Relaxed crystal structures

Sm2SeS2 (Immm), relaxed in r2SCAN+rVV10:
{"group": "Immm", "cell": {"a": 4.123, "b": 5.463, "c": 12.999}, "sites": [["Sm", "4i", 0, 0, 0.1595], ["Se", "2b", 0, 0.5, 0.5], ["S", "4j", 0.5, 0, 0.303]]}

Sm2O2Te (I4/mmm), relaxed in r2SCAN+rVV10:
{"group": "I4/mmm", "cell": {"a": 3.988, "c": 12.659}, "sites": [["Sm", "4e", 0, 0, 0.3397], ["O", "4d", 0, 0.5, 0.25], ["Te", "2a", 0, 0, 0]]}

Sm2Se2S (Cmcm), relaxed in r2SCAN+rVV10:
{"group": "Cmcm", "cell": {"a": 4.036, "b": 13.277, "c": 9.648}, "sites": [["Sm", "4a", 0, 0, 0], ["Sm", "4c", 0, 0.2614, 0.25], ["Se", "8f", 0, 0.3515, 0.5672], ["S", "4c", 0, 0.9037, 0.25]]}

Sm2Se2S (Pnma), relaxed in r2SCAN+rVV10:
{"group": "Pnma", "cell": {"a": 11.019, "b": 4.078, "c": 11.031}, "sites": [["Sm", "4c", 0.9877, 0.25, 0.3103], ["Sm", "4c", 0.306, 0.25, 0.5149], ["Se", "4c", 0.0511, 0.25, 0.874], ["Se", "4c", 0.8799, 0.25, 0.5563], ["S", "4c", 0.2248, 0.25, 0.1946]]}

Sm2Se2S (Pnma), relaxed in r2SCAN+rVV10:
{"group": "Pnma", "cell": {"a": 11.204, "b": 4.035, "c": 10.81}, "sites": [["Sm", "4c", 0.9908, 0.25, 0.32], ["Sm", "4c", 0.3021, 0.25, 0.4971], ["Se", "4c", 0.0426, 0.25, 0.8734], ["S", "4c", 0.8818, 0.25, 0.5556], ["Se", "4c", 0.2304, 0.25, 0.1999]]}

Sm2SnI2 (R-3m), relaxed in r2SCAN+rVV10:
{"group": "R-3m", "cell": {"a": 4.428, "c": 32.147}, "sites": [["Sm", "6c", 0, 0, 0.3873], ["Sn", "3a", 0, 0, 0], ["I", "6c", 0, 0, 0.2188]]}

Sm2OSe2 (P21/c), relaxed in r2SCAN+rVV10:
{"group": "P2_1/c", "cell": {"a": 8.693, "b": 7.187, "c": 7.211, "beta": 100.28}, "sites": [["Sm", "4e", 0.0732, 0.1502, 0.3288], ["Sm", "4e", 0.357, 0.5517, 0.2474], ["O", "4e", 0.1135, 0.085, 0.6499], ["Se", "4e", 0.1822, 0.6253, 0.5736], ["Se", "4e", 0.4226, 0.2207, 0.4701]]}

Sm3TmO6 (R-3), relaxed in r2SCAN+rVV10:
{"group": "R-3", "cell": {"a": 9.755, "c": 11.351}, "sites": [["Sm", "18f", 0.0394, 0.2663, 0.2081], ["Tm", "3a", 0, 0, 0], ["Tm", "3b", 0, 0, 0.5], ["O", "18f", 0.0278, 0.1856, 0.876], ["O", "18f", 0.027, 0.2127, 0.4044]]}

Sm3TmO6 (Ia-3), relaxed in r2SCAN+rVV10:
{"group": "Ia-3", "cell": {"a": 10.765}, "sites": [["Tm", "8b", 0.25, 0.25, 0.25], ["Sm", "24d", 0.9669, 0, 0.25], ["O", "48e", 0.3872, 0.1549, 0.3769]]}

Sm2O3 (Immm), relaxed in r2SCAN+rVV10:
{"group": "Immm", "cell": {"a": 3.513, "b": 4.334, "c": 11.331}, "sites": [["Sm", "4i", 0, 0, 0.1491], ["O", "2b", 0, 0.5, 0.5], ["O", "4j", 0.5, 0, 0.2836]]}
